Relaxed structures: Pbam Ru5Si3(100) on R-3c Al2O3(0001)

2 cells of Ru5Si3(100) on 4 of Al2O3(0001), with [001] along [10-10]; the film is strained by +2.4% and −2.8% in the plane and +0.6% along its normal. The learned potential PET-MAD placed the film on the substrate, for up to three pairs of terminations. DFT then relaxed up to 6 Å on each side of the interface, with the rest of the substrate held and the rest of the film rigid, and the same atoms of each slab alone.

The interface (64 Al, 96 O, 50 Ru and 30 Si atoms), relaxed in r2SCAN+rVV10:
240
Lattice="0 8.2256 0 -9.4981 0 0 0 0 43.2" pbc="T T F"
Al -4.748 2.742 6.972
Al 0.001 2.742 6.972
Al -7.123 6.855 6.972
Al -2.374 6.855 6.972
O -6.249 0.062 7.164
O -1.5 0.062 7.164
O -8.694 1.268 7.164
O -3.945 1.268 7.164
O -6.427 2.781 7.164
O -1.678 2.781 7.164
O -8.623 4.175 7.164
O -3.874 4.175 7.164
O -6.32 5.381 7.164
O -1.571 5.381 7.164
O -8.802 6.894 7.164
O -4.053 6.894 7.164
Al -7.123 1.37 8.047
Al -2.374 1.37 8.047
Al -4.749 5.483 8.047
Al 0 5.483 8.047
Al -4.749 0 8.31
Al 0 0 8.31
Al -7.123 4.112 8.31
Al -2.374 4.112 8.31
O -7.861 0.089 9.311
O -3.112 0.089 9.311
O -5.646 1.371 9.312
O -0.896 1.371 9.312
O -7.864 2.649 9.31
O -3.115 2.649 9.31
O -5.486 4.202 9.311
O -0.737 4.202 9.311
O -8.02 5.484 9.312
O -3.271 5.484 9.312
O -5.489 6.762 9.31
O -0.74 6.762 9.31
Al -4.749 2.741 10.186
Al 0 2.741 10.186
Al -7.123 6.854 10.186
Al -2.375 6.854 10.186
Al -7.124 1.371 10.643
Al -2.375 1.371 10.643
Al -4.749 5.484 10.643
Al 0 5.484 10.643
O -8.771 1.482 11.488
O -4.022 1.482 11.488
O -6.203 2.742 11.488
O -1.454 2.742 11.488
O -8.771 4.001 11.488
O -4.022 4.001 11.488
O -6.396 5.595 11.488
O -1.647 5.595 11.488
O -8.578 6.855 11.488
O -3.829 6.855 11.488
O -6.396 8.114 11.488
O -1.647 8.114 11.488
Al -4.749 0 12.326
Al 0 0 12.326
Al -7.124 4.113 12.326
Al -2.375 4.113 12.326
Al -4.749 2.742 12.809
Al 0 2.742 12.809
Al -7.124 6.855 12.809
Al -2.375 6.855 12.809
O -8.044 0 13.647
O -3.295 0 13.647
O -5.476 1.26 13.647
O -0.727 1.26 13.647
O -7.851 2.853 13.647
O -3.102 2.853 13.647
O -5.669 4.113 13.647
O -0.92 4.113 13.647
O -7.851 5.372 13.647
O -3.102 5.372 13.647
O -5.476 6.966 13.647
O -0.727 6.966 13.647
Al -7.124 1.371 14.485
Al -2.375 1.371 14.485
Al -4.749 5.484 14.485
Al 0 5.484 14.485
Al -4.749 0 14.968
Al 0 0 14.968
Al -7.124 4.113 14.968
Al -2.375 4.113 14.968
O -6.396 0.111 15.806
O -1.647 0.111 15.806
O -8.578 1.371 15.806
O -3.829 1.371 15.806
O -6.396 2.631 15.806
O -1.647 2.631 15.806
O -8.771 4.224 15.806
O -4.022 4.224 15.806
O -6.203 5.484 15.806
O -1.454 5.484 15.806
O -8.771 6.743 15.806
O -4.022 6.743 15.806
Al -4.749 2.742 16.644
Al 0 2.742 16.644
Al -7.124 6.855 16.644
Al -2.375 6.855 16.644
Al -7.124 1.371 17.126
Al -2.375 1.371 17.126
Al -4.749 5.484 17.126
Al 0 5.484 17.126
O -5.476 1.482 17.964
O -0.727 1.482 17.964
O -8.044 2.742 17.964
O -3.295 2.742 17.964
O -5.476 4.001 17.964
O -0.727 4.001 17.964
O -7.851 5.595 17.964
O -3.102 5.595 17.964
O -5.669 6.855 17.964
O -0.92 6.855 17.964
O -7.851 8.114 17.964
O -3.102 8.114 17.964
Al -4.754 0.007 18.804
Al -7.122 4.113 18.799
Al -2.372 4.118 18.79
Al -0.002 8.223 18.783
Al -9.489 2.737 19.275
Al -4.747 2.748 19.303
Al -2.383 6.85 19.291
Al -7.125 6.852 19.293
O -6.22 0.008 20.141
O -1.499 0.006 20.101
O -8.745 1.245 20.108
O -6.379 2.83 20.14
O -1.657 2.844 20.092
O -8.588 4.13 20.117
O -6.393 5.369 20.139
O -1.663 5.374 20.136
O -8.765 6.942 20.116
O -4.016 1.239 20.154
O -3.864 4.151 20.163
O -3.997 6.936 20.215
Al -7.124 1.362 21.113
Al -2.373 1.393 21.051
Al -4.816 5.484 21.141
Al -0.002 5.485 21.072
Al -0.003 8.204 21.347
Al -7.126 4.098 21.394
Al -2.374 4.09 21.371
Al -4.794 8.197 21.42
O -0.913 1.293 22.159
O -7.858 2.668 22.19
O -3.133 2.685 22.201
O -0.769 4.197 22.219
O -0.719 6.792 22.166
O -7.945 0.055 22.341
O -5.574 4.19 22.349
O -7.96 5.451 22.327
O -5.498 6.79 22.278
O -5.634 1.293 22.354
O -3.214 0.092 22.471
O -3.218 5.361 22.484
Al -0.029 2.684 22.648
Al -4.757 2.727 22.908
Al -2.246 6.84 22.908
Al -7.071 6.862 23.067
Ru -8.647 4.801 24.248
Si -3.39 0.488 24.268
Ru -8.387 0.886 24.347
Si -3.449 5.03 24.299
Ru -5.677 0.891 24.813
Ru -5.768 4.664 24.821
Ru -3.222 2.763 24.993
Si -0.118 6.932 25
Si -0.294 2.782 25.1
Ru -2.483 6.868 25.33
Ru -7.284 6.865 25.67
Ru -7.476 2.792 25.807
Ru -1.278 0.874 25.883
Ru -1.328 4.646 25.914
Si -4.979 6.911 26.035
Si -5.181 2.772 26.277
Si -8.555 4.878 26.684
Si -8.538 0.658 26.758
Ru -3.782 0.645 26.869
Ru -3.828 4.911 26.863
Si -2.479 2.777 27.363
Ru -6.348 0.743 27.491
Ru -6.373 4.831 27.503
Ru -0.148 6.883 27.455
Ru -9.477 2.774 27.616
Si -2.588 6.883 27.775
Ru -1.611 0.79 28.53
Ru -1.624 4.755 28.536
Ru -4.922 6.893 28.516
Ru -4.819 2.783 28.569
Si -7.321 6.891 28.63
Si -7.235 2.78 28.678
Ru -8.52 0.672 29.333
Ru -8.533 4.875 29.329
Si -3.778 0.706 29.387
Si -3.784 4.848 29.392
Si -0.316 2.78 30.028
Si -0.316 6.892 30.028
Ru -5.95 0.738 30.185
Ru -2.748 2.772 30.232
Ru -5.95 4.851 30.185
Ru -2.748 6.885 30.232
Ru -1.2 0.736 31.146
Ru -7.503 2.774 31.101
Ru -1.2 4.848 31.146
Ru -7.503 6.886 31.101
Si -5.068 2.782 31.306
Si -5.068 6.895 31.306
Si -8.54 0.722 31.963
Ru -3.787 0.722 31.966
Si -8.54 4.835 31.963
Ru -3.787 4.835 31.966
Si -2.551 2.78 32.678
Si -2.551 6.893 32.678
Ru -6.369 0.722 32.801
Ru -0.133 2.781 32.847
Ru -6.369 4.835 32.801
Ru -0.133 6.894 32.847
Ru -4.825 2.778 33.697
Ru -4.825 6.891 33.697
Ru -1.649 0.724 33.755
Si -7.304 2.778 33.8
Ru -1.649 4.837 33.755
Si -7.304 6.891 33.8
Ru -8.542 0.724 34.505
Ru -8.542 4.837 34.505
Si -3.815 0.724 34.607
Si -3.815 4.837 34.607
Si -0.2 2.782 35.3
Si -0.2 6.894 35.3
Ru -6.012 0.723 35.406
Ru -2.634 2.781 35.371
Ru -6.012 4.836 35.406
Ru -2.634 6.893 35.371
Ru -7.488 2.776 36.121
Ru -7.488 6.889 36.121
Ru -1.11 0.722 36.248
Si -4.932 2.781 36.166
Ru -1.11 4.835 36.248
Si -4.932 6.894 36.166

The strained slab of Pbam Ru5Si3(100) alone (50 Ru and 30 Si atoms), relaxed in r2SCAN+rVV10:
80
Lattice="0 8.2256 0 -9.4981 0 0 0 0 25.6" pbc="T T F"
Ru -8.38 0.774 6.809
Ru -8.381 4.79 6.808
Si -3.538 0.982 6.907
Si -3.539 4.585 6.907
Si -0.085 6.896 6.983
Ru -5.882 0.665 7.437
Si -0.004 2.781 7.441
Ru -5.882 4.901 7.438
Ru -3.345 6.897 7.429
Ru -2.355 2.784 7.82
Ru -1.306 0.316 8.221
Ru -1.306 5.25 8.219
Si -4.888 2.784 8.364
Ru -7.57 6.894 8.377
Ru -7.27 2.783 8.555
Si -5.255 6.896 8.703
Si -8.592 0.774 9.201
Si -8.593 4.788 9.2
Ru -3.806 0.785 9.328
Ru -3.807 4.784 9.328
Si -2.491 6.895 9.78
Ru -6.363 0.624 10.023
Ru -0.2 2.78 9.957
Ru -6.364 4.94 10.024
Ru -0.005 6.892 10.137
Si -2.614 2.782 10.171
Ru -4.957 2.785 10.897
Ru -1.635 0.627 10.974
Ru -1.634 4.933 10.975
Ru -4.771 6.896 11.014
Si -7.339 2.778 11.097
Si -7.226 6.894 11.188
Ru -8.55 0.783 11.804
Ru -8.55 4.772 11.805
Si -3.79 0.764 11.877
Si -3.789 4.794 11.878
Si -0.33 2.783 12.497
Si -0.33 6.896 12.497
Ru -5.965 0.742 12.654
Ru -2.763 2.775 12.701
Ru -5.965 4.854 12.654
Ru -2.763 6.888 12.701
Ru -1.214 0.739 13.615
Ru -7.517 2.777 13.57
Ru -1.214 4.852 13.615
Ru -7.517 6.89 13.57
Si -5.082 2.785 13.775
Si -5.082 6.898 13.775
Si -8.555 0.725 14.432
Ru -3.801 0.726 14.435
Si -8.555 4.838 14.432
Ru -3.801 4.839 14.435
Si -2.565 2.784 15.147
Si -2.565 6.896 15.147
Ru -6.383 0.725 15.27
Ru -0.147 2.785 15.316
Ru -6.383 4.838 15.27
Ru -0.147 6.898 15.316
Ru -1.664 0.728 16.224
Ru -4.839 2.782 16.166
Ru -1.664 4.84 16.224
Ru -4.839 6.894 16.166
Si -7.319 2.782 16.269
Si -7.319 6.895 16.269
Ru -8.557 0.728 16.974
Ru -8.557 4.84 16.974
Si -3.83 0.728 17.076
Si -3.83 4.84 17.076
Ru -2.648 2.784 17.84
Si -0.214 2.785 17.77
Ru -2.648 6.897 17.84
Si -0.214 6.898 17.77
Ru -6.027 0.726 17.875
Ru -6.027 4.839 17.875
Ru -7.503 2.779 18.59
Si -4.946 2.784 18.635
Ru -7.503 6.892 18.59
Si -4.946 6.897 18.635
Ru -1.125 0.726 18.717
Ru -1.125 4.839 18.717

The interface (64 Al, 96 O, 50 Ru and 30 Si atoms), relaxed in r2SCAN+rVV10:
240
Lattice="0 8.2256 0 -9.4981 0 0 0 0 43.2" pbc="T T F"
Al -4.748 2.742 6.868
Al 0.001 2.742 6.868
Al -7.123 6.855 6.868
Al -2.374 6.855 6.868
O -6.249 0.062 7.061
O -1.5 0.062 7.061
O -8.694 1.268 7.061
O -3.945 1.268 7.061
O -6.427 2.781 7.06
O -1.678 2.781 7.06
O -8.623 4.175 7.061
O -3.874 4.175 7.061
O -6.32 5.381 7.061
O -1.571 5.381 7.061
O -8.802 6.894 7.06
O -4.053 6.894 7.06
Al -7.123 1.37 7.943
Al -2.374 1.37 7.943
Al -4.749 5.483 7.943
Al 0 5.483 7.943
Al -4.749 0 8.207
Al 0 0 8.207
Al -7.123 4.112 8.207
Al -2.374 4.112 8.207
O -7.861 0.089 9.208
O -3.112 0.089 9.208
O -5.646 1.371 9.209
O -0.896 1.371 9.209
O -7.864 2.649 9.207
O -3.115 2.649 9.207
O -5.486 4.202 9.208
O -0.737 4.202 9.208
O -8.02 5.484 9.209
O -3.271 5.484 9.209
O -5.489 6.762 9.207
O -0.74 6.762 9.207
Al -4.749 2.741 10.082
Al 0 2.741 10.082
Al -7.123 6.854 10.082
Al -2.375 6.854 10.082
Al -7.124 1.371 10.539
Al -2.375 1.371 10.539
Al -4.749 5.484 10.539
Al 0 5.484 10.539
O -8.771 1.482 11.385
O -4.022 1.482 11.385
O -6.203 2.742 11.385
O -1.454 2.742 11.385
O -8.771 4.001 11.385
O -4.022 4.001 11.385
O -6.396 5.595 11.385
O -1.647 5.595 11.385
O -8.578 6.855 11.385
O -3.829 6.855 11.385
O -6.396 8.114 11.385
O -1.647 8.114 11.385
Al -4.749 0 12.223
Al 0 0 12.223
Al -7.124 4.113 12.223
Al -2.375 4.113 12.223
Al -4.749 2.742 12.705
Al 0 2.742 12.705
Al -7.124 6.855 12.705
Al -2.375 6.855 12.705
O -8.044 0 13.543
O -3.295 0 13.543
O -5.476 1.26 13.543
O -0.727 1.26 13.543
O -7.851 2.853 13.543
O -3.102 2.853 13.543
O -5.669 4.113 13.543
O -0.92 4.113 13.543
O -7.851 5.372 13.543
O -3.102 5.372 13.543
O -5.476 6.966 13.543
O -0.727 6.966 13.543
Al -7.124 1.371 14.382
Al -2.375 1.371 14.382
Al -4.749 5.484 14.382
Al 0 5.484 14.382
Al -4.749 0 14.864
Al 0 0 14.864
Al -7.124 4.113 14.864
Al -2.375 4.113 14.864
O -6.396 0.111 15.702
O -1.647 0.111 15.702
O -8.578 1.371 15.702
O -3.829 1.371 15.702
O -6.396 2.631 15.702
O -1.647 2.631 15.702
O -8.771 4.224 15.702
O -4.022 4.224 15.702
O -6.203 5.484 15.702
O -1.454 5.484 15.702
O -8.771 6.743 15.702
O -4.022 6.743 15.702
Al -4.749 2.742 16.54
Al 0 2.742 16.54
Al -7.124 6.855 16.54
Al -2.375 6.855 16.54
Al -7.124 1.371 17.023
Al -2.375 1.371 17.023
Al -4.749 5.484 17.023
Al 0 5.484 17.023
O -5.476 1.482 17.861
O -0.727 1.482 17.861
O -8.044 2.742 17.861
O -3.295 2.742 17.861
O -5.476 4.001 17.861
O -0.727 4.001 17.861
O -7.851 5.595 17.861
O -3.102 5.595 17.861
O -5.669 6.855 17.861
O -0.92 6.855 17.861
O -7.851 8.114 17.861
O -3.102 8.114 17.861
Al -0.013 0.002 18.695
Al -7.118 4.114 18.695
Al -2.377 4.11 18.698
Al -4.74 8.223 18.685
Al -4.739 2.746 19.177
Al -0.012 2.743 19.185
Al -7.123 6.845 19.185
Al -2.377 6.846 19.192
O -6.227 0.018 20.015
O -8.754 1.253 20.015
O -4.027 1.275 20.028
O -6.407 2.833 20.013
O -1.643 2.837 20.028
O -3.841 4.13 19.994
O -6.397 5.37 20.025
O -1.605 5.379 20.048
O -4.034 6.952 19.991
O -1.46 8.213 20.027
O -8.6 4.098 20.094
O -8.755 6.93 20.103
Al -7.126 1.369 20.892
Al -2.381 1.367 21.033
Al -4.743 5.485 20.994
Al -0.008 5.465 21.063
Al -4.748 0.012 21.264
Al -7.096 4.094 21.297
Al -2.393 4.113 21.278
Al -0.025 8.205 21.299
O -3.199 0.098 22.131
O -0.87 1.288 22.139
O -3.084 2.706 22.137
O -5.533 4.19 22.145
O -3.257 5.43 22.119
O -5.451 6.829 22.112
O -7.881 0.109 22.195
O -5.644 1.376 22.207
O -7.824 2.629 22.209
O -0.805 4.166 22.232
O -7.947 5.407 22.249
O -0.758 6.814 22.27
Al -0.016 2.649 22.676
Al -4.686 2.809 22.743
Al -7.054 6.867 22.681
Al -2.518 6.858 22.708
Ru -7.125 1.323 23.912
Ru -0.816 4.079 24.486
Ru -0.826 6.75 24.505
Ru -7.71 5.43 24.555
Si -5.249 5.376 24.77
Si -4.983 1.251 24.861
Si -8.272 3.186 25.144
Si -8.239 7.67 25.138
Ru -3.584 3.298 25.252
Ru -3.48 7.489 25.284
Si -2.17 1.296 25.427
Ru -9.36 1.314 25.856
Ru -6.104 3.312 25.917
Si -2.369 5.404 25.904
Ru -6.061 7.48 25.903
Ru -9.427 5.426 26.509
Ru -1.379 3.312 26.928
Ru -1.327 7.555 26.947
Si -7.045 5.407 27.016
Ru -4.55 1.292 27.104
Ru -4.593 5.402 27.061
Si -6.927 1.294 27.172
Ru -8.24 3.277 27.8
Si -3.483 3.348 27.836
Si -3.458 7.456 27.82
Ru -8.218 7.563 27.795
Si -0.095 1.3 28.302
Ru -5.685 3.332 28.617
Ru -5.662 7.48 28.616
Ru -2.447 1.291 28.745
Ru -2.387 5.404 28.657
Si -9.435 5.39 28.817
Ru -7.151 5.417 29.507
Ru -7.19 1.303 29.592
Ru -0.894 3.333 29.591
Ru -0.894 7.446 29.591
Si -4.762 1.291 29.749
Si -4.762 5.404 29.749
Si -8.237 3.355 30.428
Ru -3.488 3.358 30.425
Si -8.237 7.468 30.428
Ru -3.488 7.471 30.425
Si -2.219 1.31 31.105
Si -2.219 5.423 31.105
Ru -9.284 1.303 31.309
Ru -6.082 3.382 31.262
Ru -9.284 5.415 31.309
Ru -6.082 7.495 31.262
Ru -4.571 1.311 32.131
Ru -4.571 5.424 32.131
Si -6.996 1.319 32.226
Ru -1.31 3.367 32.216
Si -6.996 5.432 32.226
Ru -1.31 7.48 32.216
Ru -8.236 3.368 33.046
Si -3.483 3.369 32.985
Ru -8.236 7.48 33.046
Si -3.483 7.482 32.985
Si -9.486 1.312 33.803
Ru -2.422 1.312 33.752
Si -9.486 5.425 33.803
Ru -2.422 5.424 33.752
Ru -5.575 3.369 33.897
Ru -5.575 7.481 33.897
Ru -6.972 1.31 34.613
Ru -6.972 5.423 34.613
Ru -0.969 3.37 34.866
Ru -0.969 7.483 34.866
Si -8.176 3.369 35.48
Ru -3.473 3.364 35.519
Si -8.176 7.482 35.48
Ru -3.473 7.477 35.519
Si -4.824 1.311 35.673
Si -4.824 5.424 35.673
Si -1.973 1.314 36.051
Si -1.973 5.427 36.051
Ru -9.067 1.312 36.28
Ru -9.067 5.425 36.28
Ru -6.088 3.364 36.416
Ru -6.088 7.477 36.416

The strained slab of Pbam Ru5Si3(100) alone (50 Ru and 30 Si atoms), relaxed in r2SCAN+rVV10:
80
Lattice="0 8.2256 0 -9.4981 0 0 0 0 25.6" pbc="T T F"
Ru -7.518 1.226 6.838
Ru -1.1 2.499 6.805
Ru -1.1 8.178 6.805
Ru -7.413 5.34 6.866
Si -5.152 1.225 7.133
Si -5.059 5.337 7.146
Si -8.457 3.272 7.574
Si -8.457 7.405 7.574
Ru -3.557 3.304 7.652
Ru -3.557 7.368 7.652
Si -2.348 5.337 8.13
Ru -6.114 3.277 8.283
Ru -6.113 7.398 8.283
Si -2.435 1.224 8.371
Ru -9.462 5.338 8.49
Ru -9.394 1.226 8.726
Ru -1.371 3.292 9.294
Ru -1.371 7.384 9.293
Si -7.094 1.225 9.359
Ru -4.652 1.223 9.446
Si -7.025 5.338 9.402
Ru -4.613 5.336 9.433
Ru -8.256 3.34 10.151
Si -3.49 3.289 10.192
Ru -8.256 7.34 10.15
Si -3.489 7.38 10.193
Si -9.491 5.33 10.931
Ru -2.443 1.221 11.016
Ru -5.683 3.293 10.96
Ru -2.42 5.333 11.028
Ru -5.683 7.38 10.96
Si -9.468 1.213 11.074
Ru -7.175 1.231 11.849
Ru -0.902 3.263 11.933
Ru -7.191 5.344 11.894
Ru -0.902 7.376 11.933
Si -4.77 1.221 12.092
Si -4.77 5.333 12.092
Si -8.245 3.285 12.77
Ru -3.496 3.288 12.768
Si -8.245 7.398 12.77
Ru -3.496 7.4 12.768
Si -2.227 1.24 13.448
Si -2.227 5.353 13.448
Ru -6.09 3.311 13.604
Ru -6.09 7.424 13.604
Ru -9.292 1.232 13.652
Ru -9.292 5.345 13.652
Ru -4.579 1.241 14.474
Ru -4.579 5.354 14.474
Si -7.003 1.249 14.568
Ru -1.318 3.297 14.559
Si -7.003 5.362 14.568
Ru -1.318 7.409 14.559
Si -3.491 3.299 15.328
Si -3.491 7.412 15.328
Ru -8.244 3.297 15.389
Ru -8.244 7.41 15.389
Si -9.494 1.242 16.146
Ru -2.43 1.241 16.095
Si -9.494 5.355 16.146
Ru -2.43 5.354 16.095
Ru -5.583 3.298 16.24
Ru -5.583 7.411 16.24
Ru -6.98 1.24 16.956
Ru -6.98 5.353 16.956
Ru -0.977 3.3 17.208
Ru -0.977 7.413 17.208
Si -8.184 3.299 17.823
Si -8.184 7.411 17.823
Ru -3.481 3.294 17.862
Ru -3.481 7.407 17.862
Si -4.832 1.241 18.016
Si -4.832 5.353 18.016
Si -1.981 1.244 18.393
Si -1.981 5.357 18.393
Ru -9.075 1.242 18.622
Ru -9.075 5.354 18.622
Ru -6.096 3.294 18.759
Ru -6.096 7.407 18.759

The interface (64 Al, 96 O, 50 Ru and 30 Si atoms), relaxed in r2SCAN+rVV10:
240
Lattice="0 8.2256 0 -9.4981 0 0 0 0 43.2" pbc="T T F"
Al -4.748 2.742 6.909
Al 0.001 2.742 6.909
Al -7.123 6.855 6.909
Al -2.374 6.855 6.909
O -6.249 0.062 7.101
O -1.5 0.062 7.101
O -8.694 1.268 7.102
O -3.945 1.268 7.102
O -6.427 2.781 7.101
O -1.678 2.781 7.101
O -8.623 4.175 7.101
O -3.874 4.175 7.101
O -6.32 5.381 7.102
O -1.571 5.381 7.102
O -8.802 6.894 7.101
O -4.053 6.894 7.101
Al -7.123 1.37 7.984
Al -2.374 1.37 7.984
Al -4.749 5.483 7.984
Al 0 5.483 7.984
Al -4.749 0 8.248
Al 0 0 8.248
Al -7.123 4.112 8.248
Al -2.374 4.112 8.248
O -7.861 0.089 9.248
O -3.112 0.089 9.248
O -5.646 1.371 9.249
O -0.896 1.371 9.249
O -7.864 2.649 9.248
O -3.115 2.649 9.248
O -5.486 4.202 9.248
O -0.737 4.202 9.248
O -8.02 5.484 9.249
O -3.271 5.484 9.249
O -5.489 6.762 9.248
O -0.74 6.762 9.248
Al -4.749 2.741 10.123
Al 0 2.741 10.123
Al -7.123 6.854 10.123
Al -2.375 6.854 10.123
Al -7.124 1.371 10.58
Al -2.375 1.371 10.58
Al -4.749 5.484 10.58
Al 0 5.484 10.58
O -8.771 1.482 11.425
O -4.022 1.482 11.425
O -6.203 2.742 11.425
O -1.454 2.742 11.425
O -8.771 4.001 11.425
O -4.022 4.001 11.425
O -6.396 5.595 11.425
O -1.647 5.595 11.425
O -8.578 6.855 11.425
O -3.829 6.855 11.425
O -6.396 8.114 11.425
O -1.647 8.114 11.425
Al -4.749 0 12.263
Al 0 0 12.263
Al -7.124 4.113 12.263
Al -2.375 4.113 12.263
Al -4.749 2.742 12.746
Al 0 2.742 12.746
Al -7.124 6.855 12.746
Al -2.375 6.855 12.746
O -8.044 0 13.584
O -3.295 0 13.584
O -5.476 1.26 13.584
O -0.727 1.26 13.584
O -7.851 2.853 13.584
O -3.102 2.853 13.584
O -5.669 4.113 13.584
O -0.92 4.113 13.584
O -7.851 5.372 13.584
O -3.102 5.372 13.584
O -5.476 6.966 13.584
O -0.727 6.966 13.584
Al -7.124 1.371 14.422
Al -2.375 1.371 14.422
Al -4.749 5.484 14.422
Al 0 5.484 14.422
Al -4.749 0 14.905
Al 0 0 14.905
Al -7.124 4.113 14.905
Al -2.375 4.113 14.905
O -6.396 0.111 15.743
O -1.647 0.111 15.743
O -8.578 1.371 15.743
O -3.829 1.371 15.743
O -6.396 2.631 15.743
O -1.647 2.631 15.743
O -8.771 4.224 15.743
O -4.022 4.224 15.743
O -6.203 5.484 15.743
O -1.454 5.484 15.743
O -8.771 6.743 15.743
O -4.022 6.743 15.743
Al -4.749 2.742 16.581
Al 0 2.742 16.581
Al -7.124 6.855 16.581
Al -2.375 6.855 16.581
Al -7.124 1.371 17.063
Al -2.375 1.371 17.063
Al -4.749 5.484 17.063
Al 0 5.484 17.063
O -5.476 1.482 17.901
O -0.727 1.482 17.901
O -8.044 2.742 17.901
O -3.295 2.742 17.901
O -5.476 4.001 17.901
O -0.727 4.001 17.901
O -7.851 5.595 17.901
O -3.102 5.595 17.901
O -5.669 6.855 17.901
O -0.92 6.855 17.901
O -7.851 8.114 17.901
O -3.102 8.114 17.901
Al -9.49 0.005 18.716
Al -4.753 0.001 18.739
Al -7.121 4.113 18.729
Al -2.381 4.114 18.727
Al -9.489 2.742 19.229
Al -4.764 2.745 19.226
Al -7.113 6.856 19.213
Al -2.375 6.851 19.24
O -6.425 2.828 20.038
O -3.812 4.114 20.048
O -6.38 5.381 20.042
O -8.777 6.966 20.003
O -6.206 0.005 20.061
O -1.485 0.052 20.092
O -8.78 1.29 20.097
O -4.023 1.253 20.059
O -1.596 2.813 20.139
O -8.611 4.112 20.083
O -1.616 5.341 20.085
O -4.011 6.935 20.106
Al -7.107 1.368 21.043
Al -2.447 1.364 21.004
Al -9.46 5.526 20.975
Al -4.754 5.456 21.042
Al -7.103 4.123 21.311
Al -2.356 4.079 21.328
Al -9.488 8.219 21.293
Al -4.786 8.213 21.356
O -7.918 0.091 22.119
O -5.498 4.159 22.104
O -8.028 5.425 22.143
O -0.739 6.789 22.07
O -5.596 1.372 22.207
O -3.045 2.653 22.164
O -5.537 6.795 22.221
O -3.178 0.059 22.254
O -7.775 2.71 22.266
O -3.227 5.393 22.254
O -0.741 1.215 22.545
O -0.798 4.165 22.474
Al -7.29 6.858 22.742
Al -4.66 2.775 22.771
Al -2.324 6.814 22.797
Al -9.326 2.715 23.044
Si -0.98 4.648 24.242
Si -0.955 0.687 24.285
Ru -6.62 2.556 24.274
Ru -5.572 6.696 24.363
Ru -3.424 0.437 24.525
Ru -3.426 4.811 24.519
Ru -8.075 4.566 25.128
Ru -8.065 0.414 25.204
Ru -1.876 2.658 25.225
Ru -1.513 6.752 25.194
Si -5.672 0.535 25.522
Si -5.653 4.597 25.509
Si -9.093 2.506 25.817
Ru -4.386 2.551 26.124
Si -8.988 6.665 26.311
Ru -4.11 6.721 26.375
Ru -6.753 6.631 26.841
Si -3.021 0.529 26.924
Ru -6.954 2.542 26.864
Si -3.026 4.624 26.895
Ru -0.586 0.544 26.997
Ru -0.551 4.592 26.959
Ru -5.387 0.502 27.898
Ru -2.127 2.584 27.862
Ru -5.351 4.604 27.889
Ru -1.994 6.639 27.936
Si -7.786 0.503 27.989
Si -7.765 4.606 28.017
Ru -9.027 2.567 28.733
Si -4.272 2.555 28.715
Ru -8.944 6.685 28.716
Si -4.22 6.677 28.793
Si -0.773 0.51 29.428
Si -0.779 4.606 29.403
Ru -6.419 2.546 29.539
Ru -6.419 6.659 29.539
Ru -3.216 0.512 29.586
Ru -3.216 4.625 29.586
Ru -7.971 0.511 30.455
Ru -1.668 2.549 30.5
Ru -7.971 4.623 30.455
Ru -1.668 6.661 30.5
Si -5.536 0.502 30.66
Si -5.536 4.615 30.66
Si -9.012 2.567 31.337
Ru -4.263 2.566 31.333
Si -9.012 6.68 31.337
Ru -4.263 6.679 31.333
Si -3.015 0.509 32.019
Si -3.015 4.621 32.019
Ru -0.611 0.506 32.141
Ru -0.611 4.619 32.141
Ru -6.838 2.567 32.161
Ru -6.838 6.68 32.161
Ru -5.267 0.508 33.145
Ru -2.126 2.566 33.132
Ru -5.267 4.621 33.145
Ru -2.126 6.678 33.132
Si -7.747 0.509 33.179
Si -7.747 4.622 33.179
Ru -9.02 2.562 33.807
Ru -9.02 6.675 33.807
Si -4.317 2.566 33.913
Si -4.317 6.678 33.913
Si -0.819 0.509 34.505
Si -0.819 4.622 34.505
Ru -6.528 2.56 34.819
Ru -6.528 6.673 34.819
Ru -3.137 0.511 34.953
Ru -3.137 4.624 34.953
Ru -8.146 0.502 35.574
Ru -8.146 4.615 35.574
Si -5.559 0.504 35.713
Ru -1.602 2.571 35.702
Si -5.559 4.616 35.713
Ru -1.602 6.683 35.702
Ru -4.146 2.567 36.248
Ru -4.146 6.679 36.248
Si -8.821 2.558 36.345
Si -8.821 6.671 36.345
